Relaxed structures from a DFT study of La on Hf's site in a stack of amorphous HfO2 between TiN(001) electrodes with 5.2 more O per nm²

They can include metastable forms and reference structures, such as a clean host or a free molecule. Learned potentials proposed many of the starting structures, and made any amorphous part.

A periodic cell (Hf52LaN65O118Ti65), relaxed in r2SCAN:
301
Lattice="10.79 0 0 0 10.79 0 0.7237 -0.3621 28.615" pbc="T T T"
Ti 10.082 3.14 0.03
N 2.113 10.231 0.032
Ti 4.351 10.676 0.025
N 3.896 1.921 0.116
N 9.67 5.215 0.084
N 2.999 6.075 0.1
N 7.204 6.883 0.125
Ti 2.483 8.182 0.051
N 8.857 9.37 0.126
N 6.346 0.269 0.197
N 10.461 1.099 0.216
N 7.981 2.735 0.216
N 1.356 3.55 0.194
N 5.536 4.388 0.154
N 0.515 7.723 0.162
N 4.768 8.578 0.174
Ti 6.385 0.286 2.226
N 8.417 0.664 2.214
Ti 10.449 1.043 2.232
N 1.776 1.494 2.181
Ti 3.9 1.923 2.223
N 5.934 2.325 2.233
Ti 7.967 2.727 2.222
N 10.071 3.155 2.197
Ti 1.377 3.551 2.247
N 3.445 3.988 2.172
Ti 5.529 4.373 2.22
N 7.597 4.814 2.193
Ti 9.66 5.244 2.243
N 0.943 5.645 2.189
Ti 3.01 6.056 2.218
N 5.107 6.48 2.183
Ti 7.211 6.89 2.233
N 9.246 7.305 2.188
Ti 0.483 7.753 2.217
N 2.598 8.153 2.161
Ti 4.717 8.568 2.202
N 6.78 8.973 2.192
Ti 8.863 9.388 2.212
N 0.107 9.804 2.241
Ti 2.128 10.23 2.206
N 4.264 10.633 2.174
Ti 1.773 1.494 4.313
N 3.853 1.912 4.333
N 7.999 2.738 4.348
Ti 10.07 3.148 4.316
N 1.362 3.572 4.345
Ti 3.443 3.979 4.308
N 5.513 4.395 4.327
Ti 7.591 4.807 4.334
N 9.662 5.234 4.328
Ti 0.942 5.646 4.315
N 3.021 6.06 4.31
Ti 5.096 6.477 4.327
N 7.175 6.894 4.314
N 0.528 7.728 4.331
Ti 2.61 8.15 4.313
N 4.681 8.559 4.316
Ti 6.753 8.979 4.331
N 8.829 9.389 4.338
N 2.188 10.22 4.317
Ti 4.261 10.635 4.293
N 6.342 0.255 4.351
Ti 8.415 0.671 4.366
N 10.486 1.084 4.35
Ti 5.931 2.318 4.358
Ti 9.248 7.316 4.351
Ti 10.897 9.813 4.374
Ti 1.369 3.561 6.44
Ti 5.511 4.352 6.426
Ti 9.676 5.211 6.432
Ti 2.999 6.029 6.407
N 5.094 6.47 6.44
Ti 7.185 6.9 6.404
Ti 0.526 7.734 6.439
Ti 4.678 8.594 6.415
Ti 2.217 10.25 6.44
N 4.263 10.634 6.439
Ti 6.309 0.258 6.478
N 8.41 0.671 6.498
Ti 10.499 1.11 6.458
N 1.775 1.507 6.478
Ti 3.839 1.907 6.467
N 5.923 2.315 6.492
Ti 8.011 2.723 6.464
N 10.079 3.158 6.464
N 3.437 3.977 6.461
N 7.588 4.812 6.467
N 0.942 5.646 6.466
N 9.247 7.321 6.485
N 2.603 8.144 6.46
N 6.741 8.975 6.485
Ti 8.794 9.413 6.454
N 10.905 9.812 6.499
N 3.002 6.029 8.449
N 7.177 6.889 8.45
N 10.522 1.103 8.525
N 3.821 1.921 8.505
N 7.989 2.749 8.508
N 5.545 4.364 8.503
N 9.639 5.244 8.473
Ti 5.106 6.431 8.539
N 0.539 7.757 8.532
N 4.646 8.549 8.51
N 8.791 9.393 8.547
N 2.207 10.239 8.501
N 6.319 0.245 8.576
N 1.378 3.576 8.556
Ti 2.648 8.14 8.626
Ti 7.626 4.831 8.695
Ti 0.954 5.633 8.737
Ti 9.2 7.355 8.663
Ti 10.937 9.843 8.669
Ti 8.418 0.666 8.836
Ti 5.937 2.315 8.815
Ti 6.666 8.935 8.792
Ti 1.758 1.527 8.865
Ti 10.063 3.164 8.891
Ti 3.42 3.976 8.872
Ti 4.224 -0.082 9.03
O 5.07 6.154 10.354
O 0.671 5.796 10.498
O 2.641 7.979 10.491
O 11.052 9.798 10.523
O 8.614 0.846 10.559
O 5.71 2.434 10.588
O 9.955 3.422 10.592
O 3.685 3.85 10.649
O 7.632 4.914 10.57
O 9.332 7.377 10.553
O 6.412 8.562 10.577
O 4.131 0.235 10.718
O 1.815 1.478 10.723
Hf 5.778 4.398 11.346
Hf 0.639 7.844 11.311
Hf 9.611 5.238 11.63
Hf 4.34 7.574 11.631
Hf 7.944 8.455 11.935
Hf 3.696 2.029 12.013
Hf 0.937 0.198 12.108
O 7.356 10.412 12.393
Hf 8.39 1.387 12.49
O 7.24 2.984 12.556
O 5.435 6.083 12.727
O 10.883 6.547 12.721
O 9.754 8.902 12.677
O 1.584 9.127 12.656
O 8.284 6.503 12.802
O 2.934 6.794 12.845
O 10.382 1.367 12.989
O 4.8 3.645 13.024
O 4.49 9.015 12.962
O 2.354 3.415 13.062
O 2.497 0.83 13.191
O 9.962 4.145 13.192
O 4.937 1.162 13.566
O 6.933 8.308 13.695
Hf 3.349 5.127 13.913
Hf 6.056 10.15 14.001
Hf 0.628 3.289 14.2
Hf 9.747 7.461 14.167
Hf 2.791 8.629 14.274
O 7.489 1.114 14.436
Hf 6.249 2.815 14.449
Hf 6.582 6.34 14.425
O 7.35 4.503 14.724
O 1.605 4.929 14.976
O 0.798 7.835 14.977
Hf 3.257 0.953 15.231
O 4.879 5.207 15.241
O 4.345 9.871 15.237
O 1.849 10.129 15.299
O 8.424 6.571 15.495
O 3.187 7.006 15.472
O 9.249 8.939 15.461
O 1.658 2.118 15.647
O 10.08 3.302 15.849
O 10.091 0.699 15.891
O 4.706 2.396 15.857
O 6.806 9.958 15.969
O 6.047 7.41 16.12
Hf 10.96 9.6 16.338
O 7.297 2.691 16.416
Hf 8.647 4.598 16.398
Hf 8.193 0.74 16.517
Hf 1.361 6.49 16.513
O 10.413 5.596 16.863
Hf 7.817 8.241 16.961
Hf 4.528 6.372 17.093
O 3.554 0.429 17.225
Hf 11.101 2.091 17.25
Hf 5.051 9.784 17.294
O 0.577 8.024 17.561
Hf 5.607 2.683 17.682
O 3.971 8.23 17.711
O 8.993 9.876 17.719
O 0.768 0.128 17.89
O 6.443 0.759 17.906
O 5.635 4.674 17.867
O 2.694 5.804 17.92
O 7.87 6.595 18.073
O 9.288 1.624 18.161
O 8.299 4.235 18.323
O 6.506 8.892 18.479
O 1.857 2.257 18.586
Hf 2.712 0.463 19.09
La 9.995 6.17 19.131
O 10.678 3.742 19.195
O 4.502 1.966 19.269
O 4.975 6.487 19.345
Hf 10.089 10.525 19.41
Hf 6.858 5.405 19.536
O 4.57 10.209 19.466
O 6.751 2.777 19.701
Hf 8.839 2.839 19.869
O 9.662 8.528 19.854
Hf 6.312 0.613 19.975
O 1.395 9.949 20.001
Hf 3.038 6.102 20.086
O 1.162 6.664 20.176
Hf 5.325 8.342 20.243
O 2.995 4.097 20.309
O 8.336 0.634 20.36
O 10.614 1.501 20.501
Hf 1.246 3.001 20.465
O 7.246 7.24 20.545
O 8.558 4.883 20.681
O 2.664 1.454 20.94
O 3.23 8.036 20.853
Hf 4.548 2.978 21.07
Hf 0.887 8.412 21.14
O 5.652 4.667 21.323
O 6.497 9.709 21.265
Hf 8.522 8.488 21.588
O 10.246 9.898 21.64
O 5.589 1.35 21.774
O 8.941 2.831 22.008
O 0.652 4.3 21.997
O 9.881 7.068 21.985
O 3.104 5.912 22.219
O 5.342 7.439 22.189
Hf 9.642 0.946 22.381
O 3.916 9.992 22.434
Hf 9.42 4.948 22.605
Hf 2.8 0.815 22.911
O 3.486 2.841 22.884
O 0.762 1.437 23.039
O 8.201 10.265 22.963
Hf 5.903 5.631 23.131
Hf 3.556 7.859 23.076
O 1.466 8.365 23.064
Hf 5.864 -0.219 23.159
O 7.771 5.955 23.23
Hf 1.989 4.819 23.498
O 6.347 3.726 24.174
O 10.912 5.76 24.173
O 4.279 0.943 24.405
O 6.912 1.062 24.359
O 9.289 3.885 24.41
O 9.478 1.176 24.543
O 3.858 4.601 24.466
O 6.629 9.154 24.465
O 1.858 -0.051 24.578
O 4.997 6.788 24.587
O 9.699 8.818 24.592
O 2.418 6.654 24.654
O 4.071 9.052 24.699
O 1.231 3.39 24.839
Hf 11.277 7.729 24.805
Hf 4.726 2.838 24.953
Hf 8.352 10.161 25.109
Hf 11.421 1.483 25.19
Hf 7.864 2.619 25.179
Hf 10.479 4.614 25.926
Hf 5.617 8.257 25.951
Hf 3.678 5.799 26.104
Hf 3.019 9.994 26.073
O 1.27 8.884 26.384
O 6.158 2.493 26.467
O 10.187 6.676 26.568
O 10.197 -0.215 26.745
O 8.066 1.033 26.739
O 2.273 1.085 26.744
O 4.023 3.764 26.747
O 8.464 4.205 26.721
O 7.542 8.81 26.741
O 10.657 2.692 26.796
O 1.686 5.257 26.762
O 5.706 6.251 26.811
O 3.61 7.826 26.833
O 4.995 10.14 26.804
Ti 11.353 9.576 28.033
Ti 6.692 1.931 28.123
Ti 9.106 0.413 28.217
Ti 10.01 6.883 28.371
Ti 8.289 4.425 28.501
Ti 2.46 1.16 28.574
Ti 4.18 3.583 28.562
Ti 1.675 5.246 28.585
Ti 5.887 6.119 28.598
Ti 7.546 8.611 28.552

A periodic cell (Hf53N65O118Ti65), relaxed in r2SCAN:
301
Lattice="10.79 0 0 0 10.79 0 0.7237 -0.3621 28.615" pbc="T T T"
Ti 10.075 3.137 0.043
N 2.095 10.227 0.024
Ti 4.339 10.68 0.026
N 3.885 1.922 0.113
N 9.661 5.215 0.073
N 2.989 6.08 0.092
N 7.195 6.886 0.122
Ti 2.472 8.181 0.06
N 8.847 9.377 0.116
N 6.336 0.275 0.193
N 10.451 1.097 0.218
N 7.971 2.733 0.216
N 1.347 3.55 0.19
N 5.528 4.391 0.152
N 0.505 7.721 0.159
N 4.757 8.582 0.166
Ti 6.377 0.288 2.228
N 8.409 0.664 2.214
Ti 10.441 1.044 2.235
N 1.768 1.495 2.179
Ti 3.893 1.924 2.222
N 5.926 2.326 2.229
Ti 7.959 2.727 2.225
N 10.064 3.156 2.195
Ti 1.37 3.552 2.246
N 3.437 3.989 2.167
Ti 5.521 4.376 2.219
N 7.59 4.815 2.19
Ti 9.653 5.246 2.243
N 0.935 5.646 2.185
Ti 3.003 6.059 2.215
N 5.1 6.483 2.179
Ti 7.203 6.892 2.231
N 9.238 7.307 2.187
Ti 0.474 7.753 2.216
N 2.59 8.154 2.159
Ti 4.71 8.571 2.2
N 6.772 8.976 2.188
Ti 8.855 9.39 2.214
N 0.098 9.804 2.243
Ti 2.118 10.229 2.206
N 4.256 10.635 2.17
Ti 1.768 1.495 4.313
N 3.848 1.913 4.332
N 7.993 2.739 4.349
Ti 10.065 3.149 4.315
N 1.357 3.573 4.343
Ti 3.437 3.98 4.304
N 5.507 4.396 4.325
Ti 7.586 4.809 4.334
N 9.656 5.235 4.327
Ti 0.936 5.647 4.315
N 3.015 6.061 4.307
Ti 5.091 6.478 4.329
N 7.17 6.896 4.313
N 0.521 7.729 4.332
Ti 2.605 8.151 4.31
N 4.676 8.56 4.314
Ti 6.747 8.98 4.332
N 8.823 9.39 4.337
N 2.182 10.22 4.316
Ti 4.256 10.636 4.292
N 6.336 0.256 4.351
Ti 8.409 0.671 4.367
N 10.481 1.084 4.351
Ti 5.926 2.319 4.358
Ti 9.242 7.317 4.354
Ti 10.89 9.813 4.377
Ti 1.365 3.562 6.436
Ti 5.509 4.351 6.425
Ti 9.671 5.21 6.432
Ti 2.995 6.03 6.404
N 5.091 6.47 6.439
Ti 7.182 6.901 6.405
Ti 0.523 7.737 6.44
Ti 4.675 8.595 6.413
Ti 2.214 10.25 6.438
N 4.26 10.634 6.44
Ti 6.307 0.259 6.477
N 8.406 0.672 6.503
Ti 10.493 1.111 6.457
N 1.772 1.508 6.481
Ti 3.839 1.907 6.463
N 5.92 2.315 6.496
Ti 8.005 2.722 6.463
N 10.075 3.159 6.466
N 3.434 3.977 6.461
N 7.585 4.812 6.471
N 0.938 5.648 6.467
N 9.243 7.322 6.49
N 2.6 8.145 6.462
N 6.737 8.975 6.492
Ti 8.789 9.415 6.455
N 10.902 9.813 6.503
N 2.999 6.028 8.446
N 10.52 1.106 8.527
N 3.823 1.919 8.505
N 7.985 2.748 8.513
N 5.544 4.362 8.51
N 9.636 5.245 8.477
Ti 5.104 6.428 8.523
N 7.172 6.89 8.456
N 0.54 7.76 8.543
N 4.646 8.551 8.515
N 2.208 10.238 8.5
N 6.317 0.244 8.582
N 1.377 3.577 8.552
Ti 2.65 8.141 8.619
N 8.788 9.393 8.554
Ti 7.625 4.829 8.685
Ti 0.955 5.633 8.722
Ti 9.194 7.359 8.652
Ti 10.936 9.847 8.661
Ti 8.415 0.664 8.832
Ti 1.761 1.53 8.843
Ti 5.935 2.314 8.816
Ti 6.659 8.932 8.79
Ti 10.064 3.161 8.884
Ti 3.417 3.978 8.861
Ti 4.226 -0.084 9.021
O 5.051 6.147 10.356
O 0.676 5.8 10.494
O 2.659 7.978 10.499
O 0.271 9.805 10.528
O 8.62 0.837 10.565
O 5.704 2.434 10.604
O 9.965 3.422 10.591
O 3.687 3.848 10.645
O 7.634 4.915 10.579
O 9.327 7.376 10.565
O 6.394 8.543 10.602
O 4.146 0.227 10.721
O 1.845 1.486 10.718
Hf 5.772 4.42 11.325
Hf 0.653 7.852 11.282
Hf 9.628 5.247 11.592
Hf 4.38 7.599 11.607
Hf 7.946 8.438 11.937
Hf 3.736 2.024 11.958
Hf 0.977 0.204 12.094
O 7.358 10.393 12.408
Hf 8.422 1.35 12.489
O 7.275 2.931 12.572
O 5.49 6.1 12.73
O 10.901 6.568 12.709
O 9.742 8.921 12.695
O 1.602 9.126 12.656
O 8.306 6.492 12.825
O 2.986 6.808 12.866
O 10.427 1.383 12.988
O 2.38 3.462 13.029
O 4.832 3.645 13.025
O 4.53 9.011 12.988
O 2.536 0.853 13.175
O 9.992 4.171 13.175
O 4.966 1.15 13.587
O 6.991 8.294 13.751
Hf 3.367 5.138 13.919
Hf 6.094 10.132 14.03
Hf 0.669 3.294 14.122
Hf 9.76 7.462 14.146
Hf 2.822 8.61 14.259
Hf 6.271 2.797 14.427
Hf 6.644 6.313 14.429
O 7.51 1.09 14.474
O 7.389 4.474 14.722
O 1.606 4.943 14.985
O 0.809 7.805 14.984
Hf 3.317 0.943 15.2
O 4.909 5.221 15.239
O 4.38 9.857 15.263
O 1.879 10.123 15.266
O 3.205 7.015 15.507
O 9.264 8.893 15.518
O 1.707 2.11 15.581
O 8.555 6.48 15.556
O 10.157 3.325 15.822
O 10.098 0.664 15.868
O 4.757 2.391 15.879
O 6.833 9.938 16.013
O 6.186 7.317 16.198
Hf 11.008 9.568 16.306
O 7.368 2.712 16.448
Hf 8.699 4.528 16.379
Hf 8.201 0.732 16.534
Hf 1.377 6.479 16.553
Hf 7.891 8.223 17.047
Hf 11.157 2.01 17.14
Hf 4.567 6.379 17.089
O 3.543 0.434 17.222
O 10.482 5.532 17.185
Hf 5.076 9.816 17.314
O 0.646 8.044 17.548
Hf 5.659 2.731 17.701
O 4.033 8.23 17.722
O 8.996 9.895 17.762
O 0.794 0.086 17.865
O 6.453 0.781 17.915
O 5.756 4.738 17.862
O 2.735 5.78 17.9
O 9.35 1.688 18.131
O 8.392 4.325 18.347
O 8.179 6.695 18.299
O 6.514 8.873 18.504
O 1.757 2.264 18.605
Hf 2.674 0.463 19.074
Hf 9.947 5.935 19.104
O 4.515 2.02 19.255
O 10.663 3.951 19.408
O 4.929 6.46 19.382
Hf 10.104 10.488 19.415
O 4.552 10.233 19.459
Hf 6.866 5.463 19.604
O 6.804 2.828 19.664
Hf 8.868 2.85 19.852
O 9.715 8.35 19.858
Hf 6.301 0.63 19.992
Hf 2.933 6.088 20.028
O 0.936 6.522 20.009
O 1.358 9.924 19.991
Hf 5.256 8.347 20.246
O 8.329 0.65 20.328
O 2.962 4.093 20.273
O 10.598 1.509 20.464
Hf 1.233 2.993 20.549
O 8.684 5.066 20.631
O 7.149 7.275 20.594
O 3.064 7.996 20.779
O 2.663 1.434 20.915
Hf 4.51 3.003 21.076
Hf 0.811 8.322 21.066
O 5.68 4.658 21.326
O 6.446 9.727 21.264
O 10.184 9.896 21.547
Hf 8.508 8.47 21.597
O 5.569 1.386 21.761
O 8.933 2.875 21.959
O 0.645 4.277 22.059
O 9.877 7.123 22.125
O 2.999 5.913 22.169
O 5.223 7.421 22.157
Hf 9.605 0.954 22.357
O 3.874 9.977 22.391
Hf 9.447 4.991 22.651
O 3.373 2.89 22.828
Hf 2.767 0.804 22.896
O 8.198 10.26 22.939
O 0.731 1.41 22.995
O 1.405 8.36 23.016
Hf 3.477 7.866 23.075
Hf 5.822 -0.213 23.169
Hf 5.866 5.629 23.156
O 7.736 5.952 23.206
Hf 2.003 4.79 23.517
O 6.342 3.727 24.176
O 10.906 5.74 24.187
O 4.284 0.987 24.319
O 6.903 1.063 24.346
O 9.278 3.891 24.41
O 3.902 4.618 24.445
O 6.608 9.165 24.447
O 9.458 1.188 24.516
O 1.855 -0.045 24.57
O 2.407 6.66 24.638
O 4.981 6.818 24.581
O 9.676 8.842 24.606
O 4.048 9.079 24.678
O 1.23 3.357 24.843
Hf 11.234 7.728 24.776
Hf 4.734 2.844 24.988
Hf 8.323 10.179 25.112
Hf 11.399 1.466 25.202
Hf 7.86 2.623 25.191
Hf 10.473 4.607 25.953
Hf 5.599 8.274 25.954
Hf 3.671 5.812 26.109
Hf 2.983 9.963 26.091
O 1.236 8.866 26.364
O 6.147 2.492 26.466
O 10.164 6.67 26.559
O 10.201 -0.188 26.73
O 8.056 1.033 26.728
O 2.264 1.067 26.739
O 4.006 3.777 26.742
O 8.454 4.197 26.721
O 7.52 8.826 26.73
O 10.645 2.682 26.797
O 1.678 5.258 26.752
O 5.692 6.261 26.802
O 3.593 7.834 26.822
O 4.965 10.149 26.793
Ti 11.337 9.577 28.031
Ti 6.688 1.924 28.14
Ti 9.103 0.417 28.217
Ti 9.997 6.884 28.367
Ti 8.277 4.423 28.508
Ti 2.45 1.158 28.578
Ti 4.173 3.583 28.572
Ti 1.667 5.246 28.587
Ti 5.881 6.127 28.596
Ti 7.534 8.621 28.551

A periodic cell (Hf52LaN65O118Ti65), relaxed in HSE06:
301
Lattice="10.79 0 0 0 10.79 0 0.7237 -0.3621 28.615" pbc="T T T"
Ti 1.731 1.529 0.008
Ti 0.948 5.586 0.007
Ti 5.159 6.489 0.022
N 3.885 1.92 0.147
Ti 10.076 3.143 0.062
N 9.668 5.211 0.119
N 2.987 6.075 0.139
Ti 2.442 8.165 0.091
N 2.114 10.225 0.078
Ti 4.35 10.661 0.06
N 6.332 0.275 0.223
N 10.438 1.099 0.247
N 7.969 2.743 0.242
N 1.352 3.539 0.222
N 5.527 4.393 0.177
N 7.192 6.883 0.15
N 0.516 7.704 0.197
N 4.776 8.589 0.206
N 8.842 9.356 0.16
N 8.407 0.666 2.215
N 1.768 1.486 2.196
Ti 3.935 1.913 2.248
N 5.931 2.327 2.217
N 10.07 3.159 2.213
N 3.433 3.987 2.179
Ti 5.497 4.332 2.248
N 7.594 4.817 2.202
N 0.942 5.637 2.2
N 5.095 6.487 2.202
N 9.236 7.296 2.187
N 2.589 8.159 2.174
Ti 4.729 8.602 2.236
N 6.774 8.97 2.209
Ti 8.868 9.352 2.242
N 0.093 9.807 2.244
Ti 2.101 10.218 2.235
N 4.261 10.632 2.186
Ti 6.388 0.328 2.254
Ti 10.41 1.02 2.258
Ti 7.922 2.755 2.256
Ti 1.406 3.54 2.283
Ti 9.687 5.272 2.276
Ti 2.972 6.07 2.255
Ti 7.234 6.862 2.264
Ti 0.453 7.758 2.252
N 6.334 0.251 4.35
N 10.482 1.082 4.346
Ti 1.726 1.522 4.317
N 3.844 1.915 4.332
N 7.996 2.734 4.347
Ti 10.067 3.11 4.326
Ti 3.437 4.005 4.309
N 5.515 4.4 4.329
Ti 7.586 4.818 4.334
N 9.65 5.23 4.332
Ti 0.932 5.609 4.315
N 3.02 6.055 4.317
Ti 5.108 6.513 4.326
N 7.17 6.899 4.314
N 0.525 7.726 4.338
Ti 2.653 8.127 4.317
N 4.671 8.561 4.319
Ti 6.702 8.967 4.337
N 8.822 9.395 4.339
N 2.185 10.219 4.317
Ti 4.235 10.603 4.297
Ti 8.443 0.672 4.363
Ti 5.945 2.313 4.361
N 1.356 3.577 4.351
Ti 9.21 7.331 4.355
Ti 0.124 9.855 4.376
Ti 10.473 1.089 6.431
Ti 3.867 1.892 6.443
Ti 7.973 2.745 6.437
N 10.079 3.158 6.446
Ti 1.399 3.556 6.415
Ti 5.477 4.31 6.4
Ti 9.705 5.247 6.413
Ti 2.959 6.044 6.382
N 5.091 6.469 6.427
Ti 7.214 6.872 6.374
Ti 0.502 7.745 6.425
Ti 4.672 8.629 6.388
Ti 8.805 9.386 6.431
Ti 2.2 10.253 6.414
N 4.261 10.631 6.437
Ti 6.315 0.296 6.456
N 8.406 0.674 6.485
N 1.77 1.505 6.47
N 5.922 2.315 6.499
N 3.43 3.978 6.461
N 7.585 4.812 6.459
N 0.944 5.644 6.465
N 9.24 7.322 6.487
N 2.603 8.149 6.456
N 6.739 8.972 6.47
N 10.899 9.818 6.497
N 9.637 5.25 8.438
N 2.996 6.035 8.423
N 7.178 6.888 8.424
N 6.319 0.253 8.54
N 10.516 1.099 8.501
N 3.824 1.924 8.475
N 7.984 2.75 8.474
N 1.38 3.582 8.526
N 5.545 4.366 8.474
Ti 5.116 6.435 8.502
N 0.536 7.762 8.5
N 4.642 8.552 8.486
N 8.791 9.39 8.512
N 2.2 10.24 8.474
Ti 9.181 7.367 8.636
Ti 2.665 8.122 8.598
Ti 10.961 9.86 8.643
Ti 7.625 4.838 8.658
Ti 0.949 5.623 8.708
Ti 8.42 0.656 8.803
Ti 1.754 1.542 8.825
Ti 5.943 2.32 8.786
Ti 10.06 3.158 8.834
Ti 3.424 3.98 8.832
Ti 6.651 8.928 8.751
Ti 4.215 -0.074 8.983
O 5.067 6.162 10.318
O 8.584 0.834 10.514
O 5.721 2.443 10.543
O 9.964 3.431 10.519
O 7.628 4.905 10.525
O 0.668 5.803 10.454
O 9.323 7.371 10.515
O 2.639 7.974 10.456
O 6.427 8.565 10.528
O 11.052 9.794 10.49
O 3.693 3.851 10.6
O 4.14 0.231 10.657
O 1.83 1.479 10.677
Hf 5.771 4.407 11.298
Hf 0.629 7.844 11.274
Hf 9.618 5.227 11.588
Hf 4.332 7.566 11.607
Hf 7.936 8.428 11.908
Hf 3.706 2.032 11.98
Hf 0.963 0.197 12.062
O 7.353 10.38 12.376
Hf 8.389 1.343 12.462
O 7.255 2.939 12.542
O 9.739 8.873 12.649
O 1.581 9.12 12.627
O 5.435 6.073 12.699
O 10.877 6.54 12.68
O 8.287 6.481 12.777
O 2.942 6.789 12.826
O 10.385 1.332 12.933
O 4.491 8.995 12.95
O 2.379 3.419 13.029
O 4.819 3.632 12.984
O 9.995 4.125 13.135
O 2.511 0.835 13.155
O 4.943 1.147 13.549
O 6.94 8.284 13.68
Hf 3.371 5.122 13.887
Hf 6.063 10.126 13.989
Hf 9.746 7.444 14.137
Hf 0.653 3.288 14.159
Hf 2.786 8.611 14.251
O 7.493 1.079 14.424
Hf 6.264 2.787 14.417
Hf 6.599 6.313 14.407
O 7.358 4.476 14.71
O 1.623 4.913 14.949
O 0.799 7.811 14.96
Hf 3.283 0.933 15.206
O 4.889 5.203 15.218
O 4.354 9.865 15.221
O 1.857 10.109 15.275
O 8.447 6.529 15.482
O 3.187 6.987 15.452
O 9.254 8.901 15.46
O 1.679 2.101 15.598
O 4.735 2.372 15.847
O 10.104 3.268 15.806
O 10.096 0.66 15.874
O 6.808 9.944 15.967
O 6.078 7.374 16.108
Hf 10.969 9.563 16.323
O 7.321 2.676 16.399
Hf 8.675 4.56 16.376
Hf 8.195 0.722 16.515
Hf 1.369 6.459 16.497
O 10.439 5.541 16.876
Hf 7.819 8.23 16.959
Hf 4.533 6.378 17.079
O 3.544 0.425 17.215
Hf 11.124 2.024 17.177
Hf 5.053 9.792 17.293
O 0.569 7.984 17.536
Hf 5.639 2.701 17.674
O 3.979 8.231 17.666
O 8.999 9.873 17.714
O 0.781 0.088 17.871
O 6.451 0.764 17.893
O 5.643 4.691 17.868
O 2.703 5.817 17.919
O 9.327 1.637 18.147
O 7.892 6.622 18.108
O 8.312 4.249 18.308
O 6.498 8.891 18.468
O 1.796 2.247 18.601
Hf 2.716 0.478 19.087
La 10.011 6.167 19.123
O 4.502 1.986 19.247
O 10.661 3.812 19.324
O 4.973 6.507 19.354
Hf 10.098 10.538 19.41
Hf 6.867 5.431 19.534
O 4.578 10.216 19.457
O 6.761 2.781 19.673
Hf 8.854 2.855 19.869
O 9.692 8.54 19.867
Hf 6.318 0.632 19.96
O 1.398 9.968 20.011
Hf 3.04 6.12 20.101
O 1.167 6.69 20.187
O 8.341 0.65 20.345
O 2.977 4.111 20.312
Hf 5.339 8.353 20.266
O 10.614 1.502 20.517
Hf 1.237 3.006 20.505
O 7.239 7.269 20.558
O 8.54 4.902 20.686
O 2.69 1.456 20.949
O 3.241 8.051 20.872
Hf 4.527 2.99 21.064
Hf 0.889 8.43 21.151
O 5.641 4.669 21.335
O 6.512 9.737 21.259
Hf 8.532 8.507 21.586
O 10.244 9.917 21.648
O 5.594 1.377 21.753
O 8.963 2.844 22.01
O 0.66 4.306 22.044
O 9.874 7.088 22.009
O 3.108 5.932 22.24
O 5.346 7.446 22.215
Hf 9.658 0.958 22.402
O 3.961 9.993 22.479
Hf 9.415 4.95 22.617
Hf 2.836 0.825 22.93
O 3.466 2.87 22.885
O 8.207 10.264 22.981
O 0.78 1.437 23.057
Hf 5.891 5.636 23.145
Hf 3.564 7.88 23.106
O 1.468 8.381 23.086
Hf 5.914 -0.164 23.153
O 7.761 5.932 23.241
Hf 1.999 4.832 23.518
O 6.355 3.737 24.223
O 10.902 5.771 24.206
O 4.36 0.988 24.356
O 6.976 1.088 24.371
O 9.296 3.887 24.44
O 3.867 4.613 24.497
O 6.592 9.22 24.517
O 1.914 0.009 24.624
O 9.51 1.17 24.579
O 4.998 6.803 24.616
O 9.69 8.824 24.636
O 2.408 6.652 24.684
Hf 11.269 7.736 24.817
O 4.008 9.04 24.767
O 1.24 3.413 24.87
Hf 4.741 2.861 24.986
Hf 8.347 10.176 25.144
Hf 0.654 1.517 25.208
Hf 7.88 2.636 25.229
Hf 10.483 4.625 25.957
Hf 5.59 8.275 25.98
Hf 3.668 5.806 26.139
Hf 2.983 9.971 26.152
O 1.228 8.9 26.424
O 6.154 2.489 26.505
O 10.187 6.673 26.622
O 10.144 -0.234 26.817
O 2.256 1.075 26.808
O 8.059 1.05 26.787
O 10.666 2.702 26.832
O 4.025 3.777 26.788
O 8.474 4.217 26.767
O 1.684 5.254 26.81
O 7.521 8.811 26.783
O 5.681 6.27 26.862
O 3.585 7.821 26.89
O 4.961 10.141 26.852
Ti 11.283 9.608 28.052
Ti 6.674 1.943 28.157
Ti 9.064 0.44 28.277
Ti 10.01 6.859 28.408
Ti 8.284 4.42 28.537
Ti 4.17 3.592 28.591
Ti 7.537 8.6 28.577
